Relaxed point defects in Sn5W8O22 (P63/m)

Each is one defect in a periodic cell, named by the atoms that it adds and removes. Nearby atoms may have rearranged, and its site needn't be the most stable one. Unless it was free, the lattice is the bulk crystal's, which may come from another functional.

Ga in place of one Sn atom (GaO132Sn29W48, charge -1), loosely relaxed in r2SCAN:
210
Lattice="11.6026 6.6988 0 0 13.3976 0 0 0 18.6323" pbc="T T T"
O 0.576 2.757 0.046
O 1.191 5.817 0.044
O 9.832 11.523 0.047
O 5.055 12.506 0.049
O 5.984 4.823 0.055
O 8.918 5.803 0.054
O 4.435 9.466 0.05
O 2.112 11.522 0.05
O 8.301 16.171 0.054
W 1.062 1.135 1.106
W 4.291 5.207 1.114
W 2.353 7.051 1.103
W 10.098 7.075 1.113
W 4.93 7.809 1.116
W 0.429 11.919 1.116
W 8.186 11.904 1.108
W 6.236 13.763 1.121
W 8.813 14.513 1.114
Ga 0.006 4.467 1.235
Sn 7.734 4.465 1.281
Sn 3.868 11.165 1.271
O 2.278 2.291 2.32
O 4.734 3.58 2.317
O 2.757 5.515 2.296
O 5.457 6.32 2.283
O 0.744 7.527 2.318
O 8.468 7.505 2.319
O 11.131 8.249 2.296
O 3.395 8.267 2.282
O 6.122 8.995 2.322
O 0.861 10.293 2.32
O 8.579 10.275 2.319
O 6.609 12.206 2.284
O 1.591 13.02 2.283
O 9.31 13.031 2.297
O 4.614 14.202 2.324
O 7.265 14.969 2.281
O 10 15.71 2.319
O 10.477 18.905 2.282
W 0.001 8.937 3.167
W 7.727 8.929 3.167
W 3.871 15.627 3.168
Sn 2.192 5.38 4.601
Sn 3.563 8.78 4.63
Sn 11.296 8.805 4.601
Sn 6.079 12.093 4.624
Sn 1.955 12.619 4.63
Sn 9.712 12.608 4.603
Sn 7.436 15.478 4.648
Sn 9.947 18.796 4.648
O 3.345 3.579 4.651
Sn 5.819 5.916 4.65
O 3.857 6.692 4.655
O 11.6 6.708 4.654
O 6.822 7.799 4.661
O 1.429 8.717 4.655
O 9.16 8.711 4.651
O 7.203 10.277 4.655
O 7.741 13.392 4.654
O 2.966 14.499 4.657
O 10.697 14.505 4.651
O 5.302 15.409 4.66
O 11.079 16.986 4.66
W 3.868 2.233 6.14
W -0.001 8.933 6.139
W 7.733 8.931 6.139
O 2.268 2.3 6.993
O 4.725 3.585 6.994
O 2.741 5.511 7.041
O 5.455 6.32 7.035
O 0.742 7.515 6.992
O 8.478 7.515 6.994
O 3.4 8.268 7.038
O 11.136 8.27 7.041
O 6.136 9.001 6.997
O 0.856 10.282 6.998
O 8.591 10.283 6.992
O 6.609 12.21 7.038
O 1.589 13.018 7.036
O 9.326 13.018 7.038
O 4.609 14.214 6.997
O 7.268 14.966 7.037
O 10.002 15.699 6.993
O 10.478 18.91 7.037
Sn 0.001 4.466 8.034
Sn 7.735 4.466 8.038
Sn 3.869 11.165 8.034
W 1.075 1.113 8.2
W 4.29 5.209 8.201
W 2.365 7.074 8.2
W 10.102 7.078 8.201
W 4.944 7.813 8.2
W 0.425 11.91 8.202
W 8.161 11.909 8.199
W 6.233 13.774 8.201
W 8.814 14.509 8.2
O 0.57 2.773 9.264
O 5.983 4.821 9.262
O 1.182 5.806 9.266
O 8.918 5.807 9.264
O 4.436 9.471 9.263
O 2.116 11.521 9.262
O 9.852 11.519 9.263
O 5.051 12.504 9.264
O 8.305 16.169 9.263
O 3.298 3.928 9.372
O 6.551 7.593 9.37
O 1.75 8.577 9.372
O 9.487 8.578 9.373
O 7.167 10.626 9.371
O 2.685 14.292 9.371
O 10.42 14.291 9.37
O 5.619 15.275 9.372
O 11.033 17.326 9.372
W 2.789 5.587 10.433
W 5.369 6.322 10.431
W 3.441 8.189 10.431
W 11.179 8.189 10.432
W 6.66 12.285 10.431
W 1.502 13.023 10.43
W 9.237 13.021 10.431
W 7.312 14.886 10.431
W 10.526 18.987 10.431
Sn 3.868 2.234 10.597
Sn 7.735 8.932 10.597
Sn 11.601 15.631 10.597
O 1.126 1.188 11.597
O 1.6 4.398 11.642
O 4.334 5.132 11.596
O 6.993 5.885 11.639
O 2.278 7.079 11.599
O 10.014 7.079 11.597
O 4.991 7.887 11.597
O 3.008 9.816 11.637
O 10.746 9.815 11.64
O 5.468 11.095 11.638
O 0.468 11.831 11.597
O 8.203 11.829 11.597
O 3.128 12.585 11.638
O 10.861 12.583 11.64
O 6.147 13.776 11.599
O 8.86 14.585 11.596
O 6.878 16.513 11.637
O 9.334 17.797 11.639
W 0.001 4.467 12.495
W 7.735 4.467 12.491
W 3.868 11.165 12.49
O 0.002 0.001 13.973
Sn 1.658 1.31 13.993
O 0.521 3.116 13.979
Sn 4.17 4.613 14.005
O 6.304 4.687 13.977
O 0.909 5.594 13.98
O 8.642 5.594 13.977
O 3.869 6.701 13.973
Sn 1.905 7.478 13.994
Sn 9.642 7.479 14.005
Sn 5.526 8.006 13.984
O 4.392 9.816 13.975
Sn 0.304 11.312 13.984
Sn 8.042 11.311 13.992
O 2.437 11.385 13.975
O 10.173 11.388 13.98
O 4.774 12.294 13.976
O 7.736 13.398 13.973
Sn 5.776 14.178 13.985
Sn 9.393 14.705 14.005
O 8.257 16.514 13.977
W 0 4.466 15.473
W 7.734 4.466 15.464
W 3.867 11.165 15.464
O 1.119 1.185 16.345
O 1.601 4.385 16.315
O 4.337 5.13 16.342
O 6.995 5.888 16.312
O 2.283 7.075 16.343
O 10.01 7.076 16.341
O 4.99 7.885 16.35
O 3.008 9.813 16.312
O 10.734 9.818 16.317
O 5.468 11.095 16.311
O 8.204 11.835 16.346
O 3.125 12.585 16.311
O 10.871 12.59 16.316
O 6.15 13.776 16.349
O 8.86 14.59 16.341
O 6.872 16.514 16.312
O 9.335 17.793 16.312
O 0.465 11.832 16.35
Sn 0.003 8.938 17.359
Sn 7.725 8.934 17.361
Sn 3.871 15.622 17.36
W 2.779 5.58 17.535
W 5.363 6.319 17.516
W 3.436 8.181 17.519
W 11.179 8.199 17.538
W 6.667 12.281 17.519
W 1.497 13.031 17.52
W 9.247 13.018 17.535
W 7.317 14.887 17.514
W 10.524 18.991 17.516
O 3.306 3.921 18.577
O 6.542 7.59 18.58
O 1.756 8.581 18.578
O 9.477 8.572 18.578
O 7.157 10.627 18.58
O 2.686 14.283 18.58
O 10.42 14.302 18.58
O 5.626 15.267 18.578
O 11.036 17.333 18.578

Ga in place of one Sn atom (GaO132Sn29W48, charge +1), loosely relaxed in r2SCAN:
210
Lattice="11.6026 6.6988 0 0 13.3976 0 0 0 18.6323" pbc="T T T"
O 0.55 2.764 0.014
O 1.203 5.776 0.002
O 9.858 11.546 0.016
O 6.005 4.829 0.074
O 8.917 5.788 0.071
O 4.437 9.471 0.08
O 2.118 11.514 0.081
O 5.049 12.505 0.08
O 8.29 16.181 0.073
W 1.064 1.124 1.137
W 4.301 5.201 1.122
W 2.361 7.05 1.131
W 10.092 7.073 1.124
W 4.944 7.804 1.132
W 0.42 11.909 1.131
W 8.179 11.916 1.138
W 6.236 13.779 1.133
W 8.816 14.52 1.126
Sn 3.869 11.163 1.313
Sn 7.738 17.864 1.319
O 2.274 2.273 2.333
O 4.725 3.578 2.328
O 2.748 5.501 2.284
O 5.454 6.315 2.298
O 0.759 7.527 2.328
O 8.472 7.517 2.329
O 3.382 8.244 2.274
O 11.129 8.264 2.288
O 6.12 8.994 2.345
O 0.861 10.294 2.342
O 8.567 10.291 2.333
O 6.634 12.209 2.279
O 1.582 13.037 2.279
O 9.328 13.028 2.29
O 4.621 14.202 2.346
O 7.273 14.967 2.297
O 10.008 15.701 2.33
O 10.476 18.911 2.296
W 0.005 8.932 3.187
W 7.729 8.932 3.188
W 3.87 15.626 3.189
O 3.345 3.578 4.668
Sn 2.199 5.383 4.652
Sn 5.826 5.915 4.674
O 3.86 6.691 4.668
O 11.6 6.704 4.669
O 6.823 7.804 4.674
O 1.429 8.707 4.676
O 9.159 8.711 4.668
Sn 3.56 8.777 4.695
Sn 11.295 8.795 4.65
O 7.209 10.281 4.679
Sn 6.08 12.092 4.696
Sn 1.957 12.621 4.699
Sn 9.706 12.613 4.655
O 7.74 13.394 4.67
O 2.962 14.501 4.679
O 10.695 14.507 4.669
O 5.299 15.409 4.676
Sn 7.435 15.484 4.674
O 11.084 16.983 4.674
Sn 9.943 18.791 4.674
W 3.868 2.233 6.158
W 7.734 8.932 6.158
W 11.6 15.631 6.157
O 2.268 2.302 7.014
O 4.725 3.587 7.009
O 2.737 5.511 7.049
O 5.453 6.321 7.045
O 0.739 7.514 7.014
O 8.478 7.512 7.008
O 3.398 8.268 7.047
O 6.133 9 7.01
O 0.858 10.284 7.011
O 8.591 10.282 7.015
O 6.609 12.209 7.046
O 1.59 13.02 7.045
O 9.325 13.017 7.047
O 4.61 14.211 7.011
O 7.267 14.965 7.046
O 9.999 15.699 7.008
O 10.479 18.91 7.046
O 11.136 8.27 7.05
Sn 0.001 4.466 8.046
Sn 7.734 4.466 8.043
Sn 3.868 11.165 8.05
W 1.075 1.114 8.215
W 4.291 5.21 8.212
W 2.363 7.074 8.215
W 10.1 7.075 8.212
W 4.943 7.812 8.213
W 0.424 11.909 8.214
W 8.16 11.91 8.215
W 6.233 13.774 8.215
W 8.809 14.51 8.211
O 0.567 2.769 9.283
O 5.982 4.822 9.272
O 1.185 5.807 9.284
O 8.919 5.805 9.273
O 4.438 9.47 9.276
O 2.114 11.52 9.275
O 9.848 11.524 9.28
O 5.05 12.507 9.277
O 8.302 16.169 9.273
O 3.299 3.93 9.386
O 6.551 7.591 9.378
O 1.754 8.576 9.388
O 9.486 8.574 9.385
O 7.165 10.63 9.386
O 2.681 14.29 9.386
O 10.416 14.293 9.384
O 5.618 15.276 9.38
O 11.032 17.325 9.379
W 2.8 5.589 10.439
W 5.373 6.325 10.439
W 3.445 8.189 10.442
W 11.173 8.178 10.436
W 6.657 12.29 10.442
W 1.499 13.02 10.441
W 9.228 13.031 10.434
W 7.306 14.889 10.438
W 10.525 18.98 10.439
Sn 0.001 8.937 10.606
Sn 7.728 8.932 10.605
Sn 3.869 15.627 10.606
O 1.115 1.183 11.618
O 4.34 5.134 11.613
O 7.002 5.892 11.642
O 2.287 7.075 11.62
O 10.012 7.072 11.615
O 4.997 7.889 11.609
O 0.465 11.824 11.608
O 8.201 11.84 11.617
O 6.141 13.781 11.611
O 8.854 14.59 11.614
O 6.865 16.518 11.641
O 9.334 17.783 11.641
O 1.599 4.382 11.656
O 3.007 9.814 11.651
O 10.725 9.821 11.65
O 5.469 11.096 11.651
O 3.126 12.587 11.651
O 10.872 12.595 11.65
W 7.735 4.466 12.49
W 3.867 11.166 12.499
W 11.598 11.165 12.461
Sn 1.663 1.248 13.979
O 0.496 3.098 14.007
Sn 4.196 4.619 13.964
O 6.312 4.706 13.981
O 0.936 5.59 14.004
O 8.656 5.578 13.98
O 3.898 6.713 13.982
Sn 1.962 7.519 13.976
Sn 9.635 7.455 13.964
Sn 5.554 8.021 13.982
O 4.386 9.812 13.988
Sn 0.305 11.283 13.983
Sn 7.989 11.339 13.98
O 2.439 11.393 13.988
O 10.17 11.42 14.006
O 4.782 12.289 13.989
O -0.001 13.371 13.983
O 7.714 13.417 13.984
Sn 5.751 14.193 13.983
Sn 9.378 14.724 13.961
O 8.238 16.51 13.98
W 0.012 4.474 15.357
W 7.737 4.466 15.474
W 3.871 11.164 15.475
O 4.386 5.148 16.345
O 7.031 5.902 16.325
O 10.008 7.034 16.345
O 2.318 7.078 16.344
O 3.013 9.812 16.327
O 5.469 11.097 16.328
O 3.127 12.581 16.327
O 8.825 14.616 16.347
O 6.847 16.533 16.326
O 9.335 17.757 16.323
O 1.111 1.154 16.35
O 1.554 4.398 16.394
O 5.023 7.905 16.374
O 10.789 9.883 16.431
O 0.47 11.797 16.374
O 8.185 11.86 16.351
O 10.9 12.529 16.42
O 6.118 13.792 16.374
Sn 0.017 8.938 17.356
Sn 7.722 8.946 17.361
Sn 3.865 15.608 17.357
W 2.867 5.596 17.502
W 5.412 6.338 17.54
W 11.156 8.121 17.508
W 3.46 8.193 17.534
W 6.645 12.297 17.538
W 1.502 13 17.538
W 9.188 13.079 17.512
W 7.28 14.912 17.541
W 10.521 18.944 17.539
Ga 11.595 11.158 18.2
O 3.324 3.931 18.566
O 6.568 7.608 18.608
O 1.755 8.553 18.577
O 9.485 8.558 18.571
O 7.181 10.64 18.584
O 2.668 14.294 18.583
O 10.406 14.307 18.572
O 5.599 15.282 18.605
O 11.039 17.303 18.604

Ga in place of one Sn atom (GaO132Sn29W48, atomic moments summing to 0.7 μB), relaxed in r2SCAN:
210
Lattice="11.6026 6.6988 0 0 13.3976 0 0 0 18.6323" pbc="T T T"
O 0.551 2.796 0.052
O 5.982 4.818 0.056
O 1.171 5.779 0.051
O 8.915 5.809 0.056
O 4.427 9.464 0.06
O 2.114 11.532 0.062
O 9.879 11.523 0.054
O 5.06 12.5 0.061
O 8.307 16.17 0.056
Ga 0 4.466 0.824
W 1.064 1.133 1.12
W 4.288 5.202 1.114
W 2.354 7.055 1.119
W 10.095 7.083 1.114
W 4.933 7.803 1.119
W 0.423 11.923 1.119
W 8.182 11.909 1.12
W 6.245 13.769 1.119
W 8.82 14.511 1.116
Sn 7.735 4.466 1.284
Sn 3.868 11.163 1.283
O 2.272 2.295 2.325
O 4.729 3.578 2.317
O 2.742 5.502 2.286
O 5.452 6.312 2.283
O 0.746 7.521 2.325
O 8.469 7.513 2.319
O 3.388 8.252 2.28
O 11.127 8.273 2.286
O 6.124 8.994 2.323
O 0.857 10.295 2.323
O 8.583 10.283 2.325
O 6.629 12.208 2.281
O 1.582 13.037 2.282
O 9.332 13.023 2.288
O 4.619 14.205 2.325
O 7.276 14.965 2.282
O 10.005 15.705 2.319
O 10.474 18.918 2.283
W 0.002 8.938 3.174
W 7.727 8.931 3.174
W 3.871 15.625 3.173
Sn 2.202 5.38 4.629
Sn 11.292 8.796 4.634
Sn 9.707 12.616 4.632
O 3.351 3.58 4.656
Sn 5.823 5.916 4.664
O 3.859 6.692 4.658
O 11.598 6.706 4.658
O 6.821 7.802 4.662
O 1.429 8.715 4.662
O 9.158 8.708 4.657
Sn 3.562 8.779 4.661
O 7.206 10.279 4.662
Sn 6.081 12.092 4.661
Sn 1.956 12.622 4.661
O 7.741 13.394 4.658
O 2.963 14.502 4.661
O 10.695 14.508 4.656
O 5.301 15.405 4.662
Sn 7.435 15.482 4.664
O 11.081 16.985 4.662
Sn 9.944 18.793 4.663
W 3.869 2.233 6.146
W -0.001 8.933 6.146
W 7.733 8.931 6.146
O 2.269 2.3 6.997
O 4.726 3.586 6.999
O 2.742 5.511 7.038
O 5.456 6.32 7.035
O 0.742 7.514 6.998
O 8.477 7.512 6.999
O 3.4 8.268 7.037
O 11.136 8.268 7.038
O 6.134 8.999 7.001
O 0.856 10.283 7.002
O 8.591 10.283 6.998
O 6.609 12.21 7.036
O 1.589 13.018 7.035
O 9.324 13.018 7.036
O 4.61 14.212 7.001
O 7.267 14.965 7.036
O 10 15.698 6.997
O 10.478 18.909 7.036
Sn 0.001 4.466 8.035
Sn 7.735 4.466 8.04
Sn 3.868 11.164 8.039
W 1.075 1.112 8.204
W 4.29 5.212 8.205
W 2.367 7.074 8.205
W 10.104 7.076 8.205
W 4.942 7.81 8.205
W 0.424 11.911 8.206
W 8.16 11.911 8.203
W 6.235 13.773 8.206
W 8.81 14.507 8.203
O 0.57 2.771 9.264
O 5.983 4.822 9.264
O 1.183 5.806 9.265
O 8.919 5.807 9.266
O 4.436 9.47 9.266
O 2.115 11.52 9.265
O 9.85 11.52 9.262
O 5.051 12.505 9.266
O 8.304 16.168 9.264
O 3.299 3.928 9.372
O 6.551 7.592 9.372
O 1.752 8.576 9.374
O 9.487 8.576 9.373
O 7.166 10.627 9.373
O 2.684 14.291 9.372
O 10.419 14.291 9.37
O 5.62 15.275 9.373
O 11.033 17.326 9.373
W 2.792 5.588 10.43
W 5.367 6.323 10.43
W 3.443 8.186 10.431
W 11.178 8.187 10.429
W 6.66 12.286 10.431
W 1.5 13.023 10.431
W 9.235 13.022 10.428
W 7.311 14.885 10.43
W 10.527 18.986 10.431
Sn 3.867 2.233 10.597
Sn 7.734 8.933 10.597
Sn 11.601 15.631 10.597
O 1.124 1.188 11.601
O 1.601 4.395 11.635
O 4.334 5.131 11.599
O 6.992 5.885 11.639
O 2.278 7.077 11.602
O 10.013 7.079 11.601
O 4.991 7.886 11.601
O 3.011 9.813 11.64
O 10.742 9.816 11.633
O 5.468 11.098 11.641
O 0.467 11.831 11.601
O 8.203 11.83 11.6
O 3.125 12.583 11.641
O 10.863 12.586 11.634
O 6.147 13.776 11.602
O 8.86 14.585 11.599
O 6.877 16.512 11.637
O 9.335 17.796 11.639
W 0 4.467 12.483
W 7.734 4.466 12.49
W 3.868 11.165 12.493
O 0 0.002 13.977
Sn 1.657 1.308 13.975
O 0.518 3.116 13.972
Sn 4.172 4.61 13.97
O 6.305 4.687 13.977
O 0.911 5.591 13.972
O 8.642 5.592 13.978
O 3.869 6.699 13.976
Sn 1.908 7.479 13.974
Sn 9.639 7.479 13.971
Sn 5.525 8.007 13.975
O 4.39 9.816 13.981
Sn 0.306 11.313 13.976
Sn 8.04 11.312 13.974
O 2.439 11.387 13.981
O 10.174 11.392 13.972
O 4.775 12.291 13.981
O 7.737 13.399 13.976
Sn 5.774 14.176 13.976
Sn 9.394 14.707 13.971
O 8.256 16.514 13.978
W 0 4.467 15.451
W 7.734 4.466 15.464
W 3.868 11.165 15.469
O 1.597 4.392 16.312
O 4.335 5.129 16.349
O 6.992 5.885 16.316
O 10.011 7.078 16.348
O 3.009 9.812 16.322
O 10.74 9.819 16.313
O 5.468 11.097 16.321
O 3.124 12.583 16.321
O 10.867 12.585 16.312
O 8.859 14.587 16.349
O 6.876 16.512 16.318
O 9.334 17.795 16.318
O 1.119 1.195 16.353
O 2.274 7.071 16.351
O 4.986 7.884 16.355
O 0.467 11.836 16.357
O 8.21 11.83 16.354
O 6.15 13.773 16.356
Sn 0.002 8.942 17.354
Sn 7.723 8.931 17.353
Sn 3.874 15.622 17.353
W 2.799 5.577 17.512
W 5.366 6.321 17.525
W 3.436 8.179 17.525
W 11.165 8.186 17.513
W 6.668 12.284 17.525
W 1.497 13.032 17.526
W 9.241 13.033 17.514
W 7.312 14.886 17.525
W 10.525 18.987 17.525
O 3.3 3.92 18.573
O 6.545 7.59 18.583
O 1.743 8.562 18.581
O 9.479 8.579 18.572
O 7.181 10.626 18.583
O 2.675 14.305 18.583
O 10.424 14.296 18.575
O 5.623 15.27 18.583
O 11.035 17.332 18.584
